Relaxed point defects in BiSc3S6 (P21/m)

Each is one defect in a periodic cell, named by the atoms that it adds and removes. Nearby atoms may have rearranged, and its site needn't be the most stable one. Unless it was free, the lattice is the bulk crystal's, which may come from another functional.

One S vacancy (Bi6S35Sc18, charge +2), relaxed in r2SCAN:
59
Lattice="-10.7487 0 -0.002 3.659 0 -10.2483 0 -11.44 0" pbc="T T T"
Sc -3.599 -4.775 -10.185
S 2.224 -4.772 -9.967
S 2.326 -8.678 -9.848
S 2.32 -0.857 -9.848
S -2.366 -6.646 -9.072
S -2.364 -2.895 -9.074
Bi -6.701 -10.488 -8.325
Bi -7.539 -6.643 -8.268
Bi -7.547 -2.894 -8.269
S -4.565 -8.768 -7.958
S -4.565 -0.768 -7.959
S -4.946 -4.767 -7.871
S -0.447 -10.487 -7.749
S 0.545 -6.672 -7.732
S 0.542 -2.868 -7.734
Sc -3.578 -6.635 -6.754
Sc -3.579 -2.901 -6.755
Sc -3.13 -10.485 -6.585
S -7.786 -8.616 -6.097
Sc 0.345 -8.642 -6.082
S -7.785 -0.927 -6.101
Sc 0.344 -0.892 -6.084
S -7.788 -4.771 -6.021
Sc 0.381 -4.77 -5.991
S -2.172 -4.768 -5.681
S -2.142 -8.43 -5.487
S -2.143 -1.104 -5.489
S -4.868 -10.486 -4.602
S -4.952 -6.666 -4.519
S -4.951 -2.863 -4.519
Sc -7.501 -10.494 -4.337
S 0.666 -10.492 -4.322
Sc -7.527 -6.708 -4.307
S 0.638 -6.692 -4.269
Sc -7.522 -2.841 -4.307
S 0.638 -2.847 -4.27
Sc -3.625 -8.573 -3.356
Sc -3.527 -4.767 -3.422
Sc -3.624 -0.955 -3.36
S -7.679 -8.583 -2.63
S -7.663 -4.773 -2.564
S -7.681 -0.965 -2.63
S -2.118 -10.483 -2.356
S -2.188 -6.718 -2.28
S -2.193 -2.808 -2.278
Bi 0.431 -4.781 -2.071
Bi 0.2 -8.553 -2.016
Bi 0.206 -1.018 -2.026
S -4.771 -4.756 -1.183
S -4.782 -8.723 -0.971
S -4.785 -0.788 -0.973
S -9.097 -10.488 -0.409
S -9.313 -6.699 -0.319
S -9.316 -2.839 -0.32
Sc -7.304 -8.384 -0.115
Sc -7.303 -1.163 -0.118
Sc -3.218 -10.479 -0.009
Sc -3.588 -6.662 -0.032
Sc -3.588 -2.841 -0.034

One S vacancy (Bi6S35Sc18, charge -2), loosely relaxed in r2SCAN:
59
Lattice="-10.7487 0 -0.002 3.659 0 -10.2483 0 -11.44 0" pbc="T T T"
Sc -3.534 -8.453 -10.192
Sc -3.625 -4.741 -10.171
Sc -3.572 -1.063 -10.223
S 2.261 -4.767 -9.974
S 2.196 -0.938 -9.961
S 2.326 -8.616 -9.915
S -2.447 -10.493 -9.158
S -2.31 -6.589 -9.025
S -2.336 -2.855 -9.04
Bi -7.328 -2.847 -8.359
Bi -7.313 -6.658 -8.323
Bi -7.603 -10.458 -8.189
S -4.96 -0.927 -7.971
S -4.945 -8.531 -7.913
S 0.499 -10.492 -7.759
S 0.635 -6.721 -7.76
S -4.95 -4.713 -7.829
S 0.606 -2.89 -7.772
Sc -3.626 -10.462 -6.821
Sc -3.579 -6.646 -6.784
Sc -3.587 -2.831 -6.782
S -7.768 -8.597 -6.007
Sc 0.395 -8.556 -5.952
S -7.733 -4.783 -6.005
Sc 0.437 -4.808 -6.039
S -7.76 -0.969 -6.026
Sc 0.396 -1.018 -6.023
S -2.184 -8.579 -5.736
S -2.173 -4.746 -5.714
S -2.191 -0.924 -5.736
S -4.944 -10.478 -4.575
S -4.983 -2.856 -4.565
S -4.951 -6.694 -4.546
S 0.636 -10.538 -4.389
S 0.648 -6.665 -4.287
Sc -7.57 -2.862 -4.269
S 0.628 -2.923 -4.348
Sc -7.54 -10.496 -4.249
Sc -7.55 -6.685 -4.228
Sc -3.556 -0.979 -3.477
Sc -3.486 -8.558 -3.445
Sc -3.548 -4.78 -3.446
S -7.49 -8.63 -2.569
S -7.659 -4.745 -2.563
S -7.728 -0.917 -2.537
S -2.259 -10.539 -2.374
S -2.176 -6.634 -2.363
S -2.227 -2.898 -2.377
Bi 0.334 -4.804 -1.999
Bi 0.219 -0.603 -1.957
Bi -9.868 -9.202 -1.255
S -4.786 -4.759 -1.166
S -4.801 -0.997 -1.195
S -4.685 -8.532 -1.132
S -9.197 -6.451 -0.272
S -9.305 -2.799 -0.344
Sc -3.588 -10.528 -0.102
Sc -3.485 -6.615 -0.075
Sc -3.523 -2.87 -0.082

One S vacancy (Bi6S35Sc18, charge -1, atomic moments summing to 0.7 μB), loosely relaxed in r2SCAN:
59
Lattice="-10.7487 0 -0.002 3.659 0 -10.2483 0 -11.44 0" pbc="T T T"
Sc -3.529 -8.447 -10.215
Sc -3.617 -4.766 -10.182
Sc -3.508 -1.103 -10.205
S 2.267 -4.766 -9.96
S 2.273 -8.612 -9.906
S 2.222 -0.931 -9.946
S -2.444 -10.489 -9.173
S -2.317 -6.619 -9.039
S -2.313 -2.905 -9.032
Bi -7.31 -2.847 -8.353
Bi -7.318 -6.666 -8.317
Bi -7.648 -10.476 -8.135
S -4.956 -8.573 -7.973
S -4.95 -0.934 -7.989
S -4.954 -4.739 -7.859
S 0.624 -6.705 -7.75
S 0.617 -2.86 -7.751
S 0.485 -10.49 -7.73
Sc -3.622 -10.473 -6.833
Sc -3.59 -6.665 -6.79
Sc -3.587 -2.846 -6.782
S -7.765 -8.6 -5.998
Sc 0.391 -8.531 -5.957
S -7.726 -4.77 -5.998
Sc 0.44 -4.788 -6.04
S -7.758 -0.951 -5.997
Sc 0.396 -1.018 -5.985
S -2.187 -8.587 -5.746
S -2.178 -4.76 -5.727
S -2.185 -0.931 -5.741
S -4.928 -10.479 -4.563
S -4.952 -6.693 -4.554
S -4.968 -2.848 -4.558
S 0.652 -10.502 -4.321
S 0.648 -6.65 -4.289
S 0.64 -2.912 -4.319
Sc -7.506 -10.497 -4.227
Sc -7.543 -6.664 -4.237
Sc -7.552 -2.867 -4.247
Sc -3.489 -8.551 -3.457
Sc -3.524 -0.979 -3.472
Sc -3.541 -4.773 -3.447
S -7.572 -8.618 -2.541
S -7.66 -4.757 -2.549
S -7.701 -0.91 -2.502
S -2.216 -10.512 -2.362
S -2.171 -6.631 -2.363
S -2.196 -2.896 -2.371
Bi 0.313 -4.795 -1.997
Bi 0.277 -0.639 -1.916
Bi -10.14 -9.032 -1.563
S -4.707 -8.536 -1.161
S -4.774 -4.757 -1.171
S -4.759 -0.995 -1.186
S -9.23 -6.547 -0.287
S -9.291 -2.817 -0.334
Sc -3.579 -10.504 -0.091
Sc -3.493 -6.626 -0.078
Sc -3.501 -2.875 -0.072

One Sc vacancy (Bi6S36Sc17, charge -3), relaxed in r2SCAN:
59
Lattice="-10.7487 0 -0.002 3.659 0 -10.2483 0 -11.44 0" pbc="T T T"
Sc -3.535 -8.593 -10.228
Sc -3.637 -4.775 -10.238
Sc -3.533 -0.962 -10.225
S 2.09 -4.767 -9.953
S 2.221 -8.584 -9.924
S 2.226 -0.943 -9.922
S -2.314 -10.494 -9.086
S -2.361 -6.658 -9.109
S -2.357 -2.891 -9.107
Bi -7.469 -10.468 -8.153
Bi -7.545 -6.744 -8.144
Bi -7.542 -2.769 -8.137
S -4.911 -8.582 -7.923
S -4.932 -4.77 -7.875
S -4.911 -0.958 -7.926
S 0.571 -10.484 -7.704
S 0.511 -6.659 -7.706
S 0.513 -2.859 -7.705
Sc -3.57 -10.488 -6.754
Sc -3.591 -6.675 -6.823
Sc -3.589 -2.866 -6.824
S -7.745 -8.509 -6.063
S -7.74 -1.015 -6.062
S -7.771 -4.765 -5.961
Sc 0.404 -4.758 -5.978
Sc 0.455 -8.618 -5.945
Sc 0.457 -0.904 -5.941
S -2.137 -8.553 -5.751
S -2.137 -0.985 -5.75
S -2.163 -4.77 -5.72
S -4.867 -10.487 -4.589
S -4.935 -6.679 -4.558
S -4.932 -2.851 -4.558
S 0.673 -10.481 -4.264
S 0.655 -6.684 -4.263
S 0.658 -2.841 -4.258
Sc -7.501 -6.723 -4.212
Sc -7.498 -2.812 -4.207
Sc -3.517 -8.65 -3.505
Sc -3.531 -4.766 -3.46
Sc -3.514 -0.882 -3.503
S -7.72 -4.767 -2.559
S -7.612 -8.55 -2.494
S -7.608 -0.98 -2.492
S -2.172 -6.663 -2.393
S -2.17 -2.868 -2.391
S -2.145 -10.485 -2.348
Bi 0.54 -8.598 -2.033
Bi 0.547 -0.926 -2.031
Bi 0.181 -4.765 -1.849
S -4.712 -8.576 -1.192
S -4.785 -4.76 -1.211
S -4.71 -0.949 -1.19
S -9.287 -10.482 -0.278
S -9.373 -6.631 -0.269
S -9.37 -2.901 -0.27
Sc -3.489 -10.478 -0.065
Sc -3.506 -6.642 -0.095
Sc -3.5 -2.875 -0.093

One Bi vacancy (Bi5S36Sc18, charge -3), relaxed in r2SCAN:
59
Lattice="-10.7487 0 -0.002 3.659 0 -10.2483 0 -11.44 0" pbc="T T T"
Sc 0.231 -10.48 -10.212
Sc -3.573 -8.594 -10.213
Sc -3.53 -4.774 -10.199
Sc -3.573 -0.957 -10.216
S 2.132 -8.517 -9.977
S 2.135 -1.013 -9.976
S 2.229 -4.768 -9.928
S -2.383 -10.494 -9.097
S -2.314 -6.684 -9.112
S -2.312 -2.857 -9.114
Bi -7.451 -6.879 -8.276
Bi -7.433 -2.628 -8.276
S -4.907 -8.54 -7.908
S -4.883 -4.763 -7.91
S -4.909 -0.992 -7.909
S 0.482 -10.481 -7.669
S 0.57 -6.672 -7.709
S 0.575 -2.851 -7.709
Sc -3.631 -10.48 -6.825
Sc -3.554 -6.674 -6.832
Sc -3.551 -2.856 -6.832
S -7.742 -8.557 -5.97
Sc 0.436 -8.623 -6.03
S -7.722 -4.762 -5.97
Sc 0.459 -4.756 -5.98
S -7.74 -0.968 -5.967
Sc 0.436 -0.903 -6.033
S -2.171 -8.591 -5.71
S -2.138 -4.766 -5.732
S -2.171 -0.937 -5.711
S -4.936 -6.675 -4.56
S -4.935 -2.849 -4.562
S -4.921 -10.484 -4.528
Sc -7.513 -10.48 -4.299
S 0.665 -10.483 -4.255
Sc -7.54 -6.678 -4.254
S 0.647 -6.66 -4.26
S 0.647 -2.862 -4.259
Sc -7.54 -2.848 -4.257
Sc -3.516 -8.562 -3.467
Sc -3.536 -4.762 -3.485
Sc -3.512 -0.967 -3.467
S -7.663 -8.593 -2.536
S -7.681 -4.762 -2.51
S -7.666 -0.932 -2.536
S -2.161 -6.643 -2.43
S -2.157 -2.885 -2.429
S -2.131 -10.482 -2.346
Bi 0.299 -8.638 -1.855
Bi 0.276 -4.768 -1.941
Bi 0.303 -0.893 -1.856
S -4.713 -8.606 -1.17
S -4.723 -4.761 -1.198
S -4.711 -0.919 -1.172
S -9.325 -6.685 -0.296
S -9.328 -2.844 -0.297
S -9.408 -10.482 -0.226
Sc -3.447 -6.682 -0.087
Sc -3.448 -2.838 -0.084

One interstitial S atom (Bi6S37Sc18, charge -2), relaxed in r2SCAN:
61
Lattice="-10.7487 0 -0.002 3.659 0 -10.2483 0 -11.44 0" pbc="T T T"
S 2.234 -8.549 -9.948
S 2.242 -4.799 -9.948
Sc -3.22 -0.972 -9.922
S 2.301 -0.96 -9.922
S -2.39 -10.126 -9.205
S -2.384 -3.247 -9.186
S -2.371 -6.681 -9.147
Bi -7.34 -10.491 -8.283
Bi -7.218 -6.67 -8.257
Bi -7.329 -2.859 -8.287
S -4.954 -8.553 -7.926
S -4.955 -4.81 -7.935
S -4.916 -0.959 -7.886
S -1.692 -0.959 -7.799
S 0.7 -10.383 -7.738
S 0.59 -6.675 -7.734
S 0.705 -2.967 -7.734
Sc -3.562 -6.679 -6.867
Sc -3.281 -10.663 -6.798
Sc -3.284 -2.691 -6.791
Sc 0.226 -0.955 -6.144
S -7.714 -8.576 -5.991
Sc 0.454 -8.54 -6.013
S -7.712 -4.782 -5.988
Sc 0.455 -4.809 -6.012
S -7.825 -0.957 -6.022
S -2.128 -8.588 -5.737
S -2.127 -4.769 -5.735
S -2.164 -0.954 -5.129
S -4.936 -10.487 -4.562
S -4.909 -6.673 -4.586
S -4.936 -2.866 -4.558
Sc -7.506 -10.515 -4.256
S 0.665 -10.497 -4.29
Sc -7.498 -6.683 -4.266
S 0.664 -6.675 -4.279
S 0.666 -2.852 -4.291
Sc -7.506 -2.844 -4.257
Sc -3.528 -8.597 -3.501
Sc -3.524 -4.754 -3.499
Sc -3.709 -0.961 -3.313
S -7.705 -8.586 -2.602
S -7.705 -4.774 -2.602
S -7.576 -0.959 -2.483
S -2.132 -6.672 -2.393
S -2.182 -10.45 -2.292
S -2.177 -2.9 -2.292
Bi 0.159 -8.652 -1.998
Bi 0.164 -4.718 -1.999
Bi 0.45 -0.963 -1.974
S -4.733 -8.511 -1.261
S -4.732 -4.819 -1.257
S -4.658 -0.95 -0.986
S -9.397 -6.679 -0.385
S -9.328 -2.911 -0.35
S -9.339 -10.438 -0.35
Sc -7.384 -8.465 -0.067
Sc -3.5 -6.665 -0.079
Sc -7.376 -4.901 -0.07
Sc -3.504 -10.354 -0.025
Sc -3.501 -2.971 -0.015

One interstitial S atom (Bi6S37Sc18, charge -1, atomic moments summing to 0.7 μB), relaxed in r2SCAN:
61
Lattice="-10.7487 0 -0.002 3.659 0 -10.2483 0 -11.44 0" pbc="T T T"
Sc -3.536 -0.979 -10.22
S 2.257 -8.557 -9.971
S 2.271 -4.785 -9.96
S 2.255 -0.96 -9.932
S -2.415 -10.327 -9.27
S -2.394 -3.035 -9.21
S -2.323 -6.688 -9.11
Bi -7.351 -10.451 -8.303
Bi -7.341 -6.632 -8.291
Bi -7.309 -2.839 -8.3
S -4.918 -8.579 -7.935
S -4.916 -4.773 -7.927
S -4.943 -0.966 -7.92
S 0.694 -10.416 -7.752
S 0.61 -6.672 -7.748
S 0.668 -2.921 -7.731
S -1.776 -0.817 -7.361
Sc -3.491 -10.515 -6.834
Sc -3.56 -6.668 -6.848
Sc -3.377 -2.747 -6.782
S -7.712 -8.579 -6.005
Sc 0.454 -8.563 -6.033
S -7.708 -4.787 -6.007
Sc 0.456 -4.785 -6.027
S -7.758 -0.96 -6.016
Sc 0.365 -0.961 -6.041
S -2.131 -8.604 -5.746
S -2.123 -4.786 -5.742
S -2.052 -1.164 -5.067
S -4.924 -10.483 -4.574
S -4.896 -6.679 -4.571
S -4.932 -2.892 -4.563
Sc -7.503 -10.506 -4.27
S 0.666 -10.473 -4.288
Sc -7.478 -6.683 -4.275
S 0.683 -6.679 -4.287
Sc -7.486 -2.863 -4.262
S 0.704 -2.9 -4.273
Sc -3.499 -8.592 -3.49
Sc -3.497 -4.772 -3.483
Sc -3.709 -0.97 -3.324
S -7.677 -8.584 -2.587
S -7.668 -4.785 -2.572
S -7.648 -0.959 -2.552
S -2.109 -6.679 -2.395
S -2.178 -10.486 -2.309
S -2.17 -2.894 -2.278
Bi 0.272 -8.599 -2.007
Bi 0.287 -4.75 -2.018
Bi 0.243 -0.953 -1.974
S -4.721 -8.522 -1.242
S -4.72 -4.807 -1.23
S -4.738 -0.957 -1.025
S -9.335 -10.495 -0.365
S -9.338 -6.679 -0.355
S -9.321 -2.855 -0.358
Sc -3.481 -6.663 -0.088
Sc -3.518 -10.405 -0.043
Sc -7.291 -8.497 -0.041
Sc -7.271 -4.864 -0.016
Sc -3.515 -2.923 -0.019

One interstitial Sc atom (Bi6S36Sc19, charge +3), relaxed in r2SCAN:
61
Lattice="-10.7487 0 -0.002 3.659 0 -10.2483 0 -11.44 0" pbc="T T T"
Sc -3.615 -8.53 -10.229
Sc -3.605 -4.831 -10.233
Sc -3.844 -0.962 -10.244
S 2.353 -0.96 -9.964
S 2.283 -8.572 -9.938
S 2.29 -4.784 -9.94
S -2.373 -6.681 -9.079
S -2.561 -10.506 -9.029
S -2.567 -2.851 -9.024
Bi -7.203 -10.478 -8.311
Bi -7.188 -2.872 -8.317
Sc -1.202 -0.959 -8.289
Bi -7.439 -6.675 -8.175
S -4.996 -8.57 -7.904
S -4.992 -4.785 -7.907
S -5.062 -0.956 -7.88
S 0.542 -10.594 -7.746
S 0.557 -6.676 -7.736
S 0.537 -2.762 -7.748
Sc -3.581 -6.675 -6.778
Sc -3.695 -10.423 -6.698
Sc -3.696 -2.928 -6.698
S -7.791 -8.601 -6.012
Sc 0.376 -8.594 -6.043
S -7.789 -4.757 -6.013
Sc 0.38 -4.761 -6.043
S -7.64 -0.959 -5.931
S -2.104 -0.958 -5.901
Sc 0.656 -0.96 -5.822
S -2.201 -8.59 -5.716
S -2.201 -4.763 -5.715
S -4.923 -10.507 -4.453
S -4.946 -6.674 -4.537
S -4.922 -2.843 -4.451
S 0.677 -10.455 -4.257
Sc -7.524 -6.681 -4.277
S 0.629 -6.676 -4.297
S 0.678 -2.901 -4.256
Sc -7.487 -10.477 -4.213
Sc -7.486 -2.88 -4.214
Sc -3.537 -8.543 -3.444
Sc -3.536 -4.807 -3.444
Sc -3.6 -0.956 -3.298
S -2.078 -10.512 -2.466
S -7.665 -8.553 -2.538
S -7.664 -4.806 -2.539
S -2.075 -2.836 -2.471
S -7.616 -0.957 -2.521
S -2.147 -6.674 -2.345
Bi 0.342 -8.523 -2.01
Bi 0.345 -4.84 -2.019
Bi 0.26 -0.959 -1.994
S -4.714 -8.641 -1.133
S -4.71 -4.696 -1.124
S -4.586 -0.957 -0.853
S -9.319 -10.467 -0.338
S -9.32 -6.677 -0.292
S -9.314 -2.885 -0.343
Sc -3.176 -10.37 -0.189
Sc -3.155 -2.97 -0.186
Sc -3.539 -6.668 -0.061

One interstitial Sc atom (Bi6S36Sc19, charge +2, atomic moments summing to 0.7 μB), relaxed in r2SCAN:
61
Lattice="-10.7487 0 -0.002 3.659 0 -10.2483 0 -11.44 0" pbc="T T T"
Sc -3.62 -8.542 -10.219
Sc -3.615 -4.825 -10.219
Sc -3.762 -0.963 -10.223
S 2.293 -4.785 -9.951
S 2.347 -0.96 -9.968
S 2.285 -8.572 -9.949
S -2.373 -6.683 -9.077
S -2.534 -10.466 -9.018
S -2.55 -2.892 -9.013
Bi -7.219 -10.479 -8.309
Bi -7.21 -2.864 -8.314
Sc -1.199 -0.962 -8.297
Bi -7.433 -6.672 -8.194
S -5.002 -8.566 -7.899
S -5.001 -4.793 -7.898
S -5.047 -0.955 -7.888
S 0.55 -2.796 -7.754
S 0.554 -10.564 -7.748
S 0.561 -6.673 -7.736
Sc -3.578 -6.677 -6.781
Sc -3.683 -10.428 -6.705
Sc -3.683 -2.924 -6.704
S -7.784 -8.595 -6.012
Sc 0.385 -8.598 -6.049
S -7.784 -4.762 -6.009
Sc 0.385 -4.751 -6.043
S -7.671 -0.957 -5.96
S -2.13 -0.958 -5.879
Sc 0.576 -0.953 -5.871
S -2.195 -8.586 -5.712
S -2.197 -4.769 -5.709
S -4.924 -10.503 -4.455
S -4.95 -6.676 -4.541
S -4.926 -2.849 -4.452
Sc -7.528 -6.68 -4.268
S 0.633 -6.676 -4.297
S 0.677 -2.896 -4.252
Sc -7.497 -10.488 -4.227
S 0.676 -10.455 -4.25
Sc -7.497 -2.867 -4.228
Sc -3.535 -8.543 -3.44
Sc -3.538 -4.808 -3.44
Sc -3.603 -0.957 -3.285
S -2.087 -10.504 -2.451
S -7.659 -8.56 -2.54
S -7.652 -4.794 -2.542
S -2.084 -2.846 -2.458
S -7.62 -0.955 -2.526
S -2.147 -6.674 -2.348
Bi 0.347 -8.532 -2.013
Bi 0.361 -4.828 -2.017
Bi 0.289 -0.956 -2.002
S -4.715 -8.633 -1.141
S -4.711 -4.709 -1.129
S -4.608 -0.959 -0.857
S -9.311 -10.47 -0.34
S -9.313 -6.677 -0.295
S -9.309 -2.881 -0.341
Sc -3.2 -10.375 -0.157
Sc -3.178 -2.969 -0.165
Sc -3.536 -6.672 -0.061

One interstitial Bi atom (Bi7S36Sc18, charge +5), loosely relaxed in r2SCAN:
61
Lattice="-10.7487 0 -0.002 3.659 0 -10.2483 0 -11.44 0" pbc="T T T"
Sc 0.052 -6.727 -10.215
Sc -3.539 -5.024 -10.15
S 2.11 -8.539 -9.962
S 2.176 -4.756 -9.879
S 2.165 -0.946 -9.932
S -2.373 -10.762 -9.516
S -2.242 -3.151 -9.053
S -2.348 -6.976 -8.962
S -5.151 -1.64 -8.652
Bi -7.501 -10.416 -8.586
Bi -7.509 -6.597 -8.194
Bi -7.759 -2.853 -8.08
S -4.938 -4.999 -7.858
S 0.339 -10.307 -7.66
S 0.425 -2.76 -7.67
S -4.555 -9.054 -7.598
S 0.559 -6.583 -7.636
Sc -2.139 -9.988 -7.233
Sc -3.578 -3.157 -6.91
Sc -3.552 -6.731 -6.652
Bi -5.011 -11.393 -6.317
S -7.759 -4.692 -5.95
Sc 0.399 -0.853 -5.961
S -7.733 -0.836 -6.012
S -2.351 -0.776 -5.969
S -7.63 -8.493 -5.935
Sc 0.592 -8.408 -5.883
Sc 0.385 -4.676 -5.93
S -2.167 -4.789 -5.651
S -1.93 -8.343 -5.43
S -4.931 -2.742 -4.669
S -4.905 -6.698 -4.463
S 0.614 -2.723 -4.266
S 0.584 -10.459 -4.215
Sc -7.652 -10.34 -4.151
S 0.71 -6.518 -4.158
Sc -7.531 -2.81 -4.191
Sc -7.458 -6.543 -4.146
S -5.059 -10.475 -3.988
Sc -3.567 -4.752 -3.438
Sc -3.363 -1.049 -3.406
Sc -3.434 -8.506 -3.344
S -7.726 -0.873 -2.57
S -7.729 -8.47 -2.507
S -2.113 -10.541 -2.353
S -7.75 -4.613 -2.424
S -2.099 -2.96 -2.325
S -2.124 -6.59 -2.249
Bi 0.119 -4.91 -1.982
Bi 0.313 -0.886 -1.998
Bi 0.262 -8.528 -1.919
S -4.646 -1.185 -1.298
S -4.75 -8.601 -1.199
S -4.812 -4.914 -1.197
S -9.391 -10.398 -0.331
Sc -6.928 -1.376 -0.252
S -9.363 -6.727 -0.217
Sc -3.578 -10.58 -0.145
Sc -3.564 -3.05 -0.052
S -9.059 -2.807 -0.12
Sc -7.239 -8.713 -0.049

One interstitial Bi atom (Bi7S36Sc18, charge +3), loosely relaxed in r2SCAN:
61
Lattice="-10.7487 0 -0.002 3.659 0 -10.2483 0 -11.44 0" pbc="T T T"
Sc -3.479 -8.594 -10.165
Sc -3.546 -4.912 -10.238
Sc -3.55 -0.826 -10.246
S 2.2 -4.816 -10.023
S 2.196 -0.908 -10.022
S 2.357 -8.586 -9.896
S -2.34 -2.867 -9.523
S -2.269 -10.486 -9.018
S -2.27 -6.692 -9.021
Bi -7.49 -2.859 -8.816
Bi -7.313 -10.443 -8.262
Bi -7.317 -6.727 -8.275
S -4.882 -8.582 -7.886
S -4.764 -4.726 -7.854
S -4.767 -0.987 -7.857
S 0.695 -10.495 -7.695
S 0.693 -6.659 -7.701
S 0.311 -2.856 -7.688
Bi -2.518 -2.849 -6.919
Sc -3.48 -10.419 -6.737
Sc -3.485 -6.738 -6.742
Sc -5.724 -2.852 -6.488
S -7.654 -8.582 -6.002
Sc 0.499 -8.575 -6.009
Sc 0.587 -4.799 -5.992
Sc 0.588 -0.917 -5.989
S -7.573 -4.643 -5.933
S -7.573 -1.07 -5.932
S -2.067 -8.574 -5.664
S -1.92 -5.034 -5.532
S -1.919 -0.677 -5.522
S -4.832 -10.475 -4.52
S -4.831 -6.679 -4.519
S 0.798 -10.464 -4.258
S 0.806 -6.69 -4.26
Sc -7.379 -10.454 -4.226
Sc -7.375 -6.703 -4.233
S -4.899 -2.858 -4.246
S 0.656 -2.858 -4.241
Sc -7.602 -2.864 -3.972
Sc -3.432 -8.577 -3.419
Sc -3.414 -4.846 -3.371
Sc -3.419 -0.868 -3.369
S -7.572 -8.579 -2.503
S -7.658 -4.845 -2.496
S -7.661 -0.877 -2.5
S -2.102 -2.856 -2.369
S -2.042 -10.442 -2.27
S -2.043 -6.713 -2.269
Bi 0.32 -4.845 -2.061
Bi 0.308 -0.889 -2.058
Bi 0.44 -8.589 -1.966
S -4.69 -8.577 -1.163
S -4.707 -4.865 -1.208
S -4.711 -0.84 -1.207
S -9.332 -2.854 -0.413
S -9.267 -10.502 -0.277
S -9.267 -6.657 -0.281
Sc -3.572 -2.848 -0.178
Sc -3.511 -10.445 -0.002
Sc -3.512 -6.704 -0.008

One interstitial Bi atom (Bi7S36Sc18, charge +4, atomic moments summing to 0.7 μB), loosely relaxed in r2SCAN:
61
Lattice="-10.7487 0 -0.002 3.659 0 -10.2483 0 -11.44 0" pbc="T T T"
Sc 0.088 -6.712 -10.247
Sc -3.545 -5.011 -10.171
S 2.123 -8.55 -9.971
S 2.197 -4.787 -9.914
S 2.15 -0.945 -9.937
S -2.401 -10.748 -9.522
S -2.298 -3.11 -9.073
S -2.345 -6.928 -8.982
Bi -7.487 -10.424 -8.605
S -5.084 -1.436 -8.358
Bi -7.501 -6.601 -8.219
Bi -7.606 -2.87 -8.2
S -4.927 -4.955 -7.875
S 0.335 -10.338 -7.676
S 0.571 -6.617 -7.664
S 0.487 -2.781 -7.68
S -4.535 -8.99 -7.626
Sc -2.129 -10.001 -7.234
Sc -3.593 -3.085 -6.892
Sc -3.524 -6.699 -6.661
Bi -5.025 -11.258 -6.266
S -7.621 -8.563 -5.951
S -7.743 -4.718 -5.982
Sc 0.406 -4.703 -5.967
S -7.728 -0.857 -6.005
Sc 0.415 -0.892 -5.973
Sc 0.596 -8.428 -5.889
S -2.379 -0.734 -5.911
S -2.155 -4.758 -5.659
S -1.935 -8.349 -5.441
S -4.915 -2.754 -4.622
S -4.895 -6.69 -4.491
S 0.632 -2.771 -4.272
S 0.571 -10.467 -4.243
Sc -7.447 -6.608 -4.2
S 0.726 -6.553 -4.2
Sc -7.503 -2.845 -4.223
Sc -7.673 -10.39 -4.124
S -5.098 -10.456 -3.849
Sc -3.536 -4.768 -3.432
Sc -3.454 -8.502 -3.334
Sc -3.419 -1.029 -3.342
S -7.747 -0.938 -2.561
S -7.741 -8.495 -2.515
S -7.67 -4.698 -2.49
S -2.134 -10.522 -2.337
S -2.127 -6.625 -2.268
S -2.1 -2.943 -2.309
Bi 0.238 -8.52 -1.952
Bi 0.297 -0.977 -1.968
Bi 0.304 -4.815 -1.937
S -4.771 -8.575 -1.177
S -4.791 -4.89 -1.188
S -4.715 -1.19 -1.242
S -9.39 -10.417 -0.343
S -9.302 -2.894 -0.268
S -9.338 -6.741 -0.225
Sc -7.112 -1.355 -0.176
Sc -3.612 -10.57 -0.145
Sc -7.253 -8.687 -0.046
Sc -3.565 -3.029 -0.029

One interstitial Bi atom (Bi7S36Sc18, charge +2, atomic moments summing to 0.7 μB), relaxed in r2SCAN:
61
Lattice="-10.7487 0 -0.002 3.659 0 -10.2483 0 -11.44 0" pbc="T T T"
Sc -3.457 -8.596 -10.193
Sc -3.538 -4.896 -10.236
Sc -3.543 -0.848 -10.244
S 2.231 -4.853 -10.03
S 2.227 -0.87 -10.026
S 2.354 -8.588 -9.912
S -2.339 -2.869 -9.441
S -2.26 -10.485 -9.029
S -2.262 -6.696 -9.029
Bi 3.054 -2.862 -8.624
Bi -7.246 -10.465 -8.289
Bi -7.243 -6.696 -8.31
S -4.875 -8.582 -7.907
S -4.843 -4.824 -7.907
S -4.841 -0.895 -7.909
S 0.475 -2.858 -7.754
S 0.705 -10.493 -7.695
S 0.705 -6.66 -7.701
Sc -3.481 -10.424 -6.755
Sc -3.486 -6.733 -6.76
Bi -2.62 -2.851 -6.8
Sc -5.602 -2.853 -6.512
S -7.64 -8.58 -6.005
Sc 0.517 -8.575 -6.016
Sc 0.586 -4.813 -5.994
Sc 0.588 -0.905 -5.991
S -7.562 -4.643 -5.938
S -7.562 -1.072 -5.94
S -2.069 -8.575 -5.682
S -1.933 -5.054 -5.508
S -1.932 -0.656 -5.499
S -4.843 -10.474 -4.532
S -4.842 -6.676 -4.529
S 0.793 -10.466 -4.268
S 0.799 -6.688 -4.27
S 0.649 -2.857 -4.265
Sc -7.392 -10.448 -4.24
Sc -7.388 -6.708 -4.247
S -4.967 -2.859 -4.167
Sc -7.595 -2.864 -3.998
Sc -3.44 -8.576 -3.43
Sc -3.433 -4.845 -3.366
Sc -3.441 -0.869 -3.369
S -7.576 -8.578 -2.522
S -7.649 -4.843 -2.5
S -7.651 -0.877 -2.506
S -2.112 -2.854 -2.36
S -2.058 -10.44 -2.295
S -2.055 -6.717 -2.292
Bi 0.394 -8.587 -1.976
Bi 0.348 -4.793 -2.016
Bi 0.34 -0.934 -2.013
S -4.68 -8.575 -1.163
S -4.708 -4.867 -1.192
S -4.713 -0.838 -1.192
S -9.36 -2.856 -0.369
S -9.251 -10.478 -0.305
S -9.253 -6.682 -0.312
Sc -3.595 -2.846 -0.174
Sc -3.475 -10.445 -0.002
Sc -3.478 -6.701 -0.003
